Relaxed structures from a DFT study of interstitial H near the interface of amorphous Al2O3 on amorphous InGa3Zn2O8

They can include metastable forms and reference structures, such as a clean host or a free molecule. Learned potentials proposed many of the starting structures, and made any amorphous part.

A periodic cell (Al52Ga30HIn10O158Zn20, net moment 1 μB), relaxed in r2SCAN:
271
Lattice="11 0 0 0 11 0 0 0 25.3497" pbc="T T T"
Ga 8.342 3.704 0.059
H 8.614 6.136 0.22
O 7.889 9.355 0.212
O 0.289 10.011 0.269
In 2.443 3.918 0.38
Zn 7.499 0.258 0.699
Zn 3.6 0.784 0.677
O 9.054 5.426 0.712
Ga 5.556 5.15 0.934
O 6.005 7.066 0.93
Ga 9.591 9.124 1.006
O 3.708 5.5 1.097
Ga 3.233 7.32 1.054
O 5.718 3.147 1.154
In 10.991 6.245 1.331
O 1.445 7.812 1.254
O 0.264 1.065 1.744
O 2.937 2.367 1.673
O 8.804 3.069 1.709
O 3.302 10.168 1.662
Zn 10.753 2.946 1.802
Zn 1.429 10.177 1.874
O 8.949 10.586 2.14
O 6.235 0.376 2.165
O 0.655 4.531 2.407
O 9.886 7.799 2.418
Ga 5.993 2.114 2.615
O 4.038 7.854 2.652
O 6.095 5.324 2.794
Ga 5.769 7.2 2.965
Ga 10.214 0.423 3.212
Zn 8.146 4.142 3.17
O 7.286 8.125 3.278
Ga 3.852 9.891 3.388
Ga 2.799 2.091 3.461
O 0.421 9.966 3.595
In 7.233 10.145 3.554
O 7.225 2.541 3.923
O 4.622 2.554 3.868
O 1.126 6.781 3.88
Ga 10.99 8.187 3.893
O 2.819 0.384 4.021
Zn 4.808 4.601 3.981
Ga 1.277 4.861 4.118
Zn 8.589 7.07 4.087
O 10.037 1.933 4.256
Zn 3.015 7.128 4.298
O 5.367 9.927 4.42
O 1.723 2.978 4.602
O 8.629 5.283 4.572
O 3.124 5.181 4.697
O 2.95 8.964 4.941
O 8.719 10.785 4.896
O 5.093 7.235 4.985
Ga 8.34 1.66 5.149
Zn 1.667 10.445 5.165
O 9.903 7.974 5.402
Ga 5.461 2.455 5.574
O 5.877 4.256 5.695
Zn 10.742 2.933 5.829
O 0.528 4.747 5.848
Ga 4.623 8.878 5.899
O 6.686 1.18 6.071
Zn 4.81 5.962 6.362
O 8.8 2.878 6.526
In 7.759 4.899 6.497
In 2.45 3.878 6.561
Zn 10.742 6.345 6.627
O 4.019 2.411 6.743
In 9.175 9.629 6.661
O 0.555 10.264 6.674
O 4.524 10.47 6.963
O 7.117 9.204 7.148
Ga 6.305 10.836 7.309
O 0.95 2.467 7.449
O 1.382 7.061 7.411
O 9.212 5.842 7.588
O 6.287 6.117 7.623
O 3.692 5.119 7.735
O 4.218 8.072 7.721
Zn 1.475 0.593 7.788
Ga 0.897 8.736 7.786
O 8.929 0.241 8.108
O 10.129 8.75 8.386
Ga 4.454 1.924 8.457
In 8.054 2.171 8.464
Ga 3.863 9.807 8.636
O 6.134 1.145 8.678
Zn 2.923 6.734 8.688
O 7.132 4.032 8.793
In 6.199 7.879 8.765
O 3.151 0.75 8.912
Ga 5.406 4.868 8.869
O 2.035 9.554 8.912
Ga 0.369 2.755 9.221
Zn 8.838 5.101 9.311
O 9.63 3.221 9.542
O 5.457 9.696 9.635
O 0.268 0.898 9.746
O 4.545 3.308 9.668
O 1.642 3.968 9.805
Ga 9.607 10.951 9.83
O 4.86 6.323 9.946
Ga 9.51 7.888 9.87
O 7.777 7.353 9.996
Zn 1.935 0.072 10.391
O 10.05 6.239 10.461
Zn 6.282 0.223 10.556
O 8.193 0.995 10.579
O 2.119 6.966 10.594
Ga 3.11 3.354 10.816
O 9.844 9.454 10.959
In 0.796 5.423 11.158
O 3.001 9.827 11.352
O 2.473 1.783 11.561
In 9.133 2.573 11.669
Zn 7.882 6.319 11.73
Ga 4.46 6.373 11.75
Ga 2.213 8.305 11.894
O 10.994 3.524 11.972
O 3.532 4.693 12.037
O 5.32 1.025 12.057
O 8.198 4.444 12.141
O 6.101 6.878 12.42
Zn 3.676 0.182 12.552
O 10.294 1.092 12.837
Ga 1.078 1.577 12.812
Ga 9.872 9.09 12.814
O 3.506 7.464 12.973
O 8.518 7.83 12.977
O 0.653 8.33 13.006
O 0.648 5.635 13.283
Ga 6.181 1.862 13.405
O 1.955 0.084 13.522
Ga 6.751 8.23 13.534
O 8.026 2.115 13.646
O 5.98 3.672 13.682
Al 0.055 4.054 13.681
Zn 4.099 4.141 13.762
Al 7.818 4.083 13.835
O 6.572 10.023 13.78
O 1.278 2.86 14.094
Al 0.723 7.049 14.269
O 9.717 10.018 14.404
Ga 9.448 0.94 14.587
O 9.555 4.042 14.603
O 7.504 5.589 14.808
Al 3.754 7.49 14.808
O 4.218 5.697 15.026
O 5.524 1.353 15.119
O 5.785 7.606 15.094
O 3.364 9.292 15.086
Al 1.996 10.465 15.147
O 2.106 6.785 15.274
O 10.35 7.267 15.317
Al 6.489 10.837 15.311
O 3.302 3.423 15.509
Al 5.888 5.778 15.636
Al 8.796 6.474 15.729
O 8.088 0.346 15.921
O 10.551 1.898 15.908
Al 1.46 2.503 15.859
Al 2.571 5.124 15.894
Al 9.959 8.983 15.887
O 2.294 0.943 16.053
O 8.295 8.203 16.09
O 0.671 9.647 16.06
Al 4.809 2.689 16.162
O 0.869 4.275 16.164
Al 9.879 3.573 16.408
O 5.847 4.113 16.498
O 5.758 9.806 16.517
Al 6.611 8.21 16.728
Al 4.088 9.362 16.718
O 8.158 2.859 16.945
O 9.045 5.179 16.948
O 4.119 7.654 17.017
O 6.737 6.365 17.191
Al 7.381 4.403 17.367
Al 8.056 1.201 17.48
O 4.362 1.917 17.647
O 2.713 5.316 17.635
O 2.933 10.173 17.653
O 1.611 2.517 17.824
Al 1.169 9.596 17.798
Al 2.732 0.999 17.921
Al 1.26 4.342 18.24
Al 2.964 6.988 18.163
O 10.281 9.093 18.194
O 6.617 0.617 18.339
O 10.363 3.45 18.259
O 1.482 7.934 18.262
O 9.435 0.801 18.517
O 6.941 8.548 18.45
O 0.971 0.189 18.62
Al 0.003 1.797 18.586
O 0.197 5.717 18.642
Al 7.335 6.848 18.925
Al 9.549 5.041 19.006
Al 10.836 7.424 19.011
O 7.594 4.732 19.1
O 9.069 6.843 19.136
Al 5.182 1.536 19.187
Al 6.465 10.06 19.363
Al 9.537 10.236 19.387
O 3.467 0.902 19.67
O 4.838 9.326 19.698
O 3.572 6.817 19.79
O 1.984 4.24 20.028
O 5.978 2.899 20.116
O 6.057 6.438 20.083
O 0.548 1.882 20.301
O 8.025 10.047 20.256
Al 1.087 0.13 20.502
Al 6.204 4.694 20.486
O 5.757 0.435 20.62
O 2.204 9.707 20.626
O 0.259 7.466 20.741
Al 4.999 7.809 20.677
Al 3.877 10.456 20.699
O 9.833 4.707 20.774
Al 3.027 5.487 20.78
O 10.524 10.33 20.812
Al 1.432 3.039 21.225
Al 6.559 1.789 21.449
O 4.468 4.644 21.407
Al 0.192 5.779 21.601
Al 1.825 8.125 21.581
O 6.347 8.488 21.71
O 8.265 2.203 21.87
O 1.947 6.252 21.925
O 3.704 8.164 21.947
Al 7.694 9.507 21.914
Al 8.824 3.957 22.017
O 7.249 4.83 21.996
O 2.823 2.412 22.181
O 1.131 0.366 22.301
O 0.637 4.019 22.411
O 4.006 10.889 22.532
Al 4.201 3.406 22.646
Al 10.731 10.176 22.616
O 9.204 9.031 22.724
O 5.696 2.465 22.835
O 7.164 0.017 22.891
O 10.197 6.028 23.046
Al 2.587 0.846 23.055
O 0.896 8.816 23.086
Al 8.484 1.271 23.412
Al 6.694 5.726 23.434
O 5.151 6.401 23.64
Al 9.45 7.489 23.578
Al 4.283 7.88 23.555
Al 5.454 10.72 23.578
O 10.018 0.496 23.833
O 9.27 3.692 23.751
Al 10.982 4.267 24.013
O 7.769 7.028 24.055
O 5.463 9.08 24.253
O 4.061 3.48 24.401
O 2.117 0.782 24.718
Al 5.714 2.591 24.734
O 2.938 8.027 24.688
O 7.607 1.884 24.848
O 6.692 4.49 24.768
O 5.182 0.853 24.896
Al 1.108 8.471 24.857
O 0.359 2.791 25.113
O 1.006 5.292 25.052
O 10.319 7.797 25.09
Al 6.727 8.125 25.079
Al 0.375 0.928 25.192

A periodic cell (Al52Ga30HIn10O158Zn20, charge -1), relaxed in r2SCAN:
271
Lattice="11 0 0 0 11 0 0 0 25.3497" pbc="T T T"
O 7.902 9.556 0.059
Ga 8.339 3.787 0.193
O 0.256 9.88 0.263
In 2.481 3.87 0.468
O 5.397 7.188 0.577
Zn 3.586 0.643 0.689
Zn 7.639 0.405 0.774
Ga 5.496 5.26 0.935
Ga 9.517 9.05 0.884
Ga 3.445 7.329 0.999
H 7.725 7.367 1.052
O 5.781 3.197 1.196
O 9.091 5.197 1.246
O 3.634 5.425 1.235
O 1.516 7.707 1.195
In 0.01 6.157 1.266
O 8.882 2.645 1.607
O 2.987 2.251 1.689
Zn 10.832 2.84 1.714
O 3.248 10.08 1.738
O 0.324 0.957 1.755
Zn 1.392 9.666 1.89
O 6.276 0.373 2.204
O 8.943 10.488 2.178
O 0.807 4.391 2.322
O 9.887 7.779 2.302
Zn 8.206 6.539 2.508
Ga 6.033 2.118 2.623
O 5.971 5.564 2.775
O 3.935 7.821 2.813
Zn 8.612 3.821 3.109
Ga 10.262 0.336 3.152
Ga 2.804 1.996 3.468
Ga 5.607 7.3 3.46
O 7.258 8.002 3.463
Ga 3.793 9.837 3.463
In 7.229 10.033 3.531
O 0.347 9.796 3.599
Zn 4.717 4.597 3.836
O 7.269 2.541 3.938
O 4.628 2.561 3.862
O 0.921 6.685 3.857
Ga 10.662 8.031 3.961
O 2.825 0.332 4.145
Ga 1.247 4.786 4.074
O 8.676 5.347 4.187
O 10.039 1.813 4.282
Zn 2.764 7.125 4.328
O 5.338 9.793 4.447
O 1.742 2.924 4.609
O 3.077 5.192 4.676
O 8.618 10.716 4.959
O 2.864 8.906 5.07
Zn 1.528 10.353 5.117
Ga 8.319 1.581 5.165
O 5.027 7.23 5.239
Ga 5.497 2.513 5.546
O 5.896 4.325 5.584
O 10.066 8.022 5.67
Zn 10.739 2.864 5.833
O 0.504 4.69 5.829
Ga 4.515 8.874 6.017
O 6.648 1.193 6.088
In 7.843 5.035 6.091
Zn 4.8 5.821 6.45
O 8.764 2.904 6.473
In 2.436 3.869 6.533
Zn 10.75 6.327 6.6
O 4.073 2.474 6.744
In 9.127 9.611 6.697
O 0.505 10.32 6.696
O 4.507 10.467 7.032
O 7.094 9.209 7.244
Ga 6.294 10.848 7.334
O 0.971 2.441 7.448
O 9.158 5.76 7.455
O 1.324 7.061 7.496
O 6.307 6.019 7.683
Zn 1.532 0.567 7.77
O 3.607 5.096 7.774
Ga 0.833 8.756 7.754
O 4.179 8.078 7.85
O 8.889 0.297 8.089
Ga 4.459 1.944 8.454
In 8.052 2.246 8.454
O 10.103 8.867 8.489
O 6.14 1.178 8.684
Zn 2.872 6.708 8.726
Ga 3.856 9.815 8.736
In 6.172 7.851 8.778
O 3.163 0.777 8.931
O 1.996 9.615 8.852
Ga 5.469 4.848 8.98
O 7.132 3.996 9.137
Ga 0.375 2.74 9.205
Zn 8.761 5.146 9.218
O 9.662 3.245 9.527
O 4.513 3.312 9.679
O 5.481 9.711 9.683
O 0.243 0.9 9.757
O 1.611 3.958 9.839
Ga 9.591 10.949 9.798
Ga 9.499 7.921 9.932
O 4.854 6.31 9.989
O 7.771 7.348 9.995
Zn 1.896 0.069 10.376
O 10.044 6.231 10.369
Zn 6.32 0.256 10.555
O 8.213 1.018 10.578
O 2.069 6.938 10.62
Ga 3.085 3.354 10.83
O 9.804 9.487 11.004
In 0.722 5.394 11.196
O 2.993 9.801 11.284
O 2.465 1.754 11.526
In 9.165 2.605 11.669
Zn 7.868 6.309 11.731
Ga 4.462 6.363 11.789
Ga 2.2 8.292 11.891
O 5.329 1.024 12.056
O 10.998 3.538 12.078
O 8.209 4.46 12.147
O 3.543 4.677 12.056
O 6.106 6.883 12.439
Zn 3.684 0.164 12.498
O 10.296 1.045 12.818
Ga 1.071 1.535 12.784
Ga 9.868 9.123 12.857
O 3.513 7.489 12.972
O 8.531 7.834 12.976
O 0.647 8.345 13.004
O 0.663 5.658 13.301
Ga 6.199 1.854 13.407
O 1.985 0.039 13.486
O 8.042 2.107 13.625
Ga 6.771 8.232 13.553
O 5.999 3.666 13.679
Zn 4.118 4.118 13.774
Al 7.838 4.089 13.833
O 6.597 10.029 13.783
Al 0.169 4.068 13.855
O 1.387 2.783 14.036
Al 0.73 7.078 14.284
O 9.725 10.021 14.457
Ga 9.458 0.939 14.584
O 9.546 4.024 14.599
O 7.515 5.605 14.798
Al 3.777 7.513 14.815
O 4.226 5.708 15.008
O 5.537 1.353 15.12
O 5.795 7.614 15.102
O 3.426 9.31 15.097
Al 2.056 10.474 15.132
O 2.127 6.829 15.273
O 10.368 7.284 15.347
Al 6.504 10.836 15.32
O 3.332 3.434 15.518
Al 5.897 5.793 15.63
Al 8.806 6.49 15.728
Al 1.525 2.516 15.812
O 0.866 4.307 15.85
O 8.091 0.375 15.92
O 10.579 1.91 15.877
Al 2.565 5.145 15.854
O 2.345 0.957 16.035
Al 9.991 8.998 15.969
O 0.73 9.656 16.028
O 8.304 8.21 16.095
Al 4.836 2.693 16.17
Al 9.854 3.562 16.382
O 5.862 4.126 16.483
O 5.792 9.798 16.526
Al 6.642 8.212 16.759
Al 4.128 9.357 16.751
O 9.049 5.183 16.934
O 8.159 2.87 16.964
O 4.117 7.643 17.022
O 6.742 6.371 17.188
Al 7.38 4.424 17.371
Al 8.043 1.206 17.492
O 2.663 5.306 17.603
O 2.967 10.203 17.64
O 4.404 1.939 17.664
O 1.646 2.582 17.758
Al 1.221 9.63 17.761
Al 2.775 1.029 17.913
O 10.276 9.129 18.087
O 10.422 3.478 18.187
Al 2.946 6.979 18.155
O 1.488 7.965 18.227
Al 1.288 4.345 18.346
O 6.628 0.599 18.351
O 9.468 0.83 18.472
Al 0.027 1.813 18.528
O 6.952 8.534 18.485
O 1.002 0.225 18.564
O 0.215 5.741 18.569
Al 9.564 5.064 18.954
Al 7.341 6.83 18.956
Al 10.851 7.442 18.961
O 7.608 4.78 19.09
O 9.092 6.871 19.096
Al 5.231 1.541 19.215
Al 9.563 10.267 19.34
Al 6.469 10.028 19.446
O 4.787 9.341 19.62
O 3.474 0.939 19.673
O 3.536 6.803 19.787
O 6.068 2.885 20.132
O 1.962 4.255 20.072
O 6.039 6.427 20.096
O 0.58 1.904 20.238
O 8.08 10.131 20.236
Al 1.116 0.156 20.466
Al 6.226 4.679 20.532
O 5.769 0.441 20.63
Al 4.986 7.83 20.64
O 2.216 9.736 20.592
O 9.895 4.688 20.67
O 0.304 7.485 20.676
Al 3.896 10.472 20.69
Al 3.033 5.493 20.83
O 10.569 10.325 20.751
Al 1.403 3.028 21.255
O 4.448 4.562 21.347
Al 6.644 1.786 21.506
Al 0.15 5.817 21.549
O 6.364 8.646 21.499
Al 1.847 8.15 21.552
O 8.335 2.333 21.949
O 1.905 6.244 21.948
O 3.709 8.207 21.914
Al 7.72 9.59 21.899
O 7.279 4.862 22.021
Al 8.957 4.192 22.128
O 1.122 0.409 22.263
O 2.781 2.447 22.261
O 0.516 3.977 22.408
O 4.021 10.921 22.508
Al 10.735 10.185 22.578
Al 4.209 3.414 22.677
O 9.216 9.064 22.691
O 7.181 0.127 22.828
O 9.871 6.022 22.761
O 5.698 2.48 22.851
O 0.909 8.832 23.03
Al 2.588 0.82 23.057
O 5.058 6.322 23.308
Al 8.533 1.366 23.449
Al 6.656 5.773 23.425
Al 9.322 7.472 23.522
Al 4.325 7.867 23.531
Al 5.476 10.753 23.57
O 10.041 0.495 23.852
O 9.323 3.73 23.913
O 7.632 7.153 23.937
Al 0.083 3.967 24.083
O 5.523 9.093 24.152
O 4.086 3.498 24.442
O 2.937 7.997 24.62
O 2.143 0.563 24.706
O 7.559 1.951 24.831
Al 5.721 2.584 24.769
O 6.708 4.63 24.846
Al 1.121 8.372 24.775
O 5.153 0.856 24.909
O 0.978 5.164 24.997
O 10.33 7.671 24.977
O 0.531 2.598 25.115
Al 0.432 0.742 25.238
Al 6.756 8.163 25.192

A periodic cell (Al52Ga30HIn10O158Zn20, charge -1), relaxed in r2SCAN:
271
Lattice="11 0 0 0 11 0 0 0 25.3497" pbc="T T T"
Ga 8.334 3.804 0.194
O 0.234 9.869 0.255
In 2.493 3.885 0.466
O 5.478 7.232 0.646
Zn 3.572 0.644 0.685
Zn 7.646 0.436 0.777
Ga 5.515 5.282 0.932
Ga 9.424 8.982 0.881
Ga 3.455 7.355 0.994
H 7.907 7.581 1.033
O 5.781 3.202 1.193
O 3.656 5.456 1.193
O 1.515 7.698 1.184
O 9.039 5.24 1.254
In 0 6.155 1.253
O 8.897 2.664 1.597
O 2.979 2.26 1.686
Zn 10.853 2.828 1.713
O 3.23 10.083 1.738
O 0.31 0.942 1.752
Zn 1.368 9.657 1.876
O 6.277 0.378 2.201
O 8.926 10.452 2.176
O 0.796 4.401 2.325
O 9.921 7.758 2.333
Ga 6.03 2.121 2.619
Zn 8.242 6.542 2.564
O 5.98 5.555 2.777
O 3.923 7.825 2.81
Ga 10.25 0.311 3.145
Zn 8.616 3.814 3.114
Ga 5.599 7.297 3.428
O 7.252 7.992 3.436
Ga 2.805 1.998 3.466
Ga 3.784 9.836 3.46
In 7.223 10.029 3.528
O 0.356 9.796 3.607
O 7.272 2.535 3.932
O 4.63 2.558 3.862
Zn 4.74 4.59 3.851
O 0.953 6.683 3.892
Ga 10.698 8.029 3.98
Ga 1.252 4.788 4.078
O 2.836 0.339 4.151
O 8.691 5.328 4.21
O 10.037 1.798 4.272
Zn 2.791 7.118 4.353
O 5.338 9.786 4.436
O 1.734 2.919 4.604
O 3.09 5.173 4.681
O 8.617 10.706 4.955
O 2.867 8.912 5.073
Zn 1.535 10.366 5.119
Ga 8.322 1.573 5.16
O 5.018 7.226 5.218
Ga 5.497 2.501 5.548
O 5.905 4.311 5.593
O 10.081 8.017 5.683
Zn 10.751 2.851 5.819
O 0.511 4.682 5.836
Ga 4.523 8.875 6.011
O 6.652 1.185 6.085
In 7.852 5.019 6.11
Zn 4.812 5.824 6.441
O 8.774 2.892 6.471
In 2.442 3.866 6.534
Zn 10.76 6.317 6.608
O 4.072 2.466 6.743
In 9.135 9.608 6.697
O 0.508 10.318 6.695
O 4.517 10.467 7.028
O 7.101 9.203 7.238
Ga 6.304 10.844 7.337
O 0.977 2.434 7.445
O 9.169 5.753 7.466
O 1.335 7.055 7.499
O 6.316 6.021 7.675
Ga 0.839 8.751 7.749
Zn 1.538 0.562 7.77
O 3.624 5.093 7.771
O 4.189 8.076 7.841
O 8.887 0.29 8.089
Ga 4.464 1.94 8.454
In 8.058 2.243 8.452
O 10.112 8.867 8.49
O 6.146 1.177 8.683
Zn 2.885 6.707 8.724
Ga 3.863 9.812 8.729
In 6.18 7.849 8.774
O 2.003 9.61 8.846
O 3.17 0.771 8.931
Ga 5.468 4.846 8.968
O 7.134 3.996 9.122
Ga 0.378 2.737 9.2
Zn 8.764 5.144 9.228
O 9.665 3.242 9.527
O 4.518 3.309 9.677
O 5.487 9.71 9.677
O 0.246 0.897 9.754
O 1.614 3.957 9.832
Ga 9.594 10.946 9.796
Ga 9.507 7.918 9.931
O 4.857 6.31 9.981
O 7.778 7.344 9.992
Zn 1.899 0.065 10.373
O 10.051 6.231 10.373
Zn 6.324 0.254 10.554
O 8.216 1.016 10.576
O 2.08 6.936 10.62
Ga 3.088 3.353 10.824
O 9.805 9.486 11.003
In 0.731 5.394 11.193
O 2.997 9.8 11.282
O 2.466 1.755 11.52
In 9.166 2.606 11.666
Zn 7.868 6.311 11.73
Ga 4.459 6.366 11.781
Ga 2.202 8.294 11.89
O 3.541 4.679 12.049
O 5.329 1.026 12.051
O 0.001 3.538 12.075
O 8.208 4.461 12.14
O 6.104 6.89 12.429
Zn 3.684 0.166 12.494
O 10.296 1.047 12.814
Ga 1.071 1.539 12.777
Ga 9.868 9.123 12.855
O 3.514 7.489 12.97
O 8.53 7.835 12.975
O 0.647 8.348 13.001
O 0.666 5.66 13.298
Ga 6.198 1.859 13.401
O 1.983 0.042 13.479
Ga 6.769 8.236 13.547
O 8.041 2.11 13.62
O 5.997 3.671 13.672
Zn 4.116 4.122 13.768
Al 7.838 4.092 13.827
O 6.595 10.033 13.776
Al 0.17 4.071 13.852
O 1.387 2.785 14.032
Al 0.73 7.08 14.28
O 9.724 10.024 14.454
Ga 9.458 0.942 14.579
O 9.545 4.028 14.593
O 7.514 5.608 14.791
Al 3.776 7.516 14.812
O 4.224 5.711 15.003
O 5.535 1.357 15.114
O 5.793 7.617 15.095
O 3.425 9.315 15.091
Al 2.054 10.478 15.125
O 2.126 6.833 15.27
O 10.367 7.288 15.343
Al 6.503 10.84 15.313
O 3.331 3.437 15.512
Al 5.896 5.795 15.623
Al 8.804 6.494 15.72
Al 1.523 2.519 15.807
O 0.863 4.311 15.841
Al 2.563 5.148 15.849
O 8.089 0.38 15.913
O 10.577 1.915 15.872
O 2.344 0.96 16.029
Al 9.99 9.001 15.966
O 0.73 9.66 16.022
O 8.302 8.213 16.088
Al 4.834 2.698 16.163
Al 9.853 3.567 16.376
O 5.861 4.13 16.477
O 5.791 9.803 16.52
Al 4.125 9.362 16.744
Al 6.64 8.215 16.751
O 9.047 5.189 16.928
O 8.158 2.876 16.957
O 4.115 7.648 17.015
O 6.739 6.374 17.182
Al 7.378 4.43 17.366
Al 8.043 1.213 17.483
O 2.66 5.309 17.597
O 2.967 10.208 17.636
O 4.401 1.947 17.658
O 1.644 2.586 17.752
Al 1.221 9.636 17.754
Al 2.773 1.034 17.907
Al 2.943 6.983 18.147
O 10.272 9.134 18.077
O 10.421 3.482 18.18
O 1.485 7.97 18.218
O 6.625 0.611 18.34
Al 1.286 4.348 18.343
O 9.464 0.834 18.466
Al 0.024 1.817 18.522
O 6.947 8.539 18.477
O 1 0.23 18.557
O 0.214 5.745 18.565
Al 9.561 5.069 18.949
Al 7.339 6.835 18.949
Al 10.848 7.446 18.952
O 7.606 4.787 19.086
O 9.09 6.876 19.088
Al 5.227 1.555 19.211
Al 9.557 10.269 19.333
Al 6.466 10.044 19.424
O 4.79 9.351 19.617
O 3.47 0.949 19.666
O 3.533 6.807 19.779
O 6.061 2.897 20.132
O 1.961 4.258 20.069
O 6.036 6.435 20.088
O 0.577 1.908 20.231
O 8.071 10.131 20.226
Al 1.113 0.16 20.459
Al 6.223 4.69 20.534
O 5.766 0.451 20.618
Al 4.984 7.838 20.631
O 2.215 9.742 20.585
O 9.892 4.69 20.663
O 0.3 7.492 20.666
O 10.565 10.329 20.742
Al 3.895 10.484 20.682
Al 3.028 5.501 20.826
Al 1.397 3.032 21.251
O 4.446 4.581 21.357
Al 6.643 1.793 21.505
Al 0.144 5.824 21.538
Al 1.84 8.156 21.545
O 6.357 8.637 21.514
O 1.896 6.248 21.942
O 3.703 8.203 21.903
Al 7.711 9.595 21.891
O 8.33 2.351 21.954
O 7.271 4.883 22.026
Al 8.955 4.216 22.134
O 1.119 0.412 22.254
O 2.776 2.452 22.258
O 0.507 3.977 22.405
O 4.017 10.928 22.5
Al 10.729 10.191 22.571
Al 4.203 3.419 22.675
O 9.854 6.033 22.737
O 9.211 9.068 22.675
O 7.17 0.142 22.808
O 5.691 2.484 22.847
O 0.904 8.833 23.025
Al 2.582 0.822 23.053
Al 8.523 1.364 23.444
Al 6.65 5.795 23.433
O 5.047 6.337 23.36
Al 9.32 7.48 23.509
Al 4.319 7.889 23.519
Al 5.471 10.77 23.566
O 10.037 0.501 23.834
O 9.323 3.762 23.922
O 7.631 7.173 23.944
Al 0.086 3.947 24.083
O 5.509 9.11 24.147
O 4.082 3.499 24.438
O 2.945 8.025 24.624
O 2.135 0.553 24.7
O 7.555 1.972 24.823
Al 5.716 2.59 24.767
O 6.706 4.648 24.848
Al 1.11 8.384 24.777
O 5.142 0.867 24.907
O 0.972 5.151 24.997
O 10.323 7.659 24.969
O 0.526 2.58 25.113
Al 0.418 0.722 25.232
Al 6.773 8.225 25.176
O 7.893 9.654 25.319
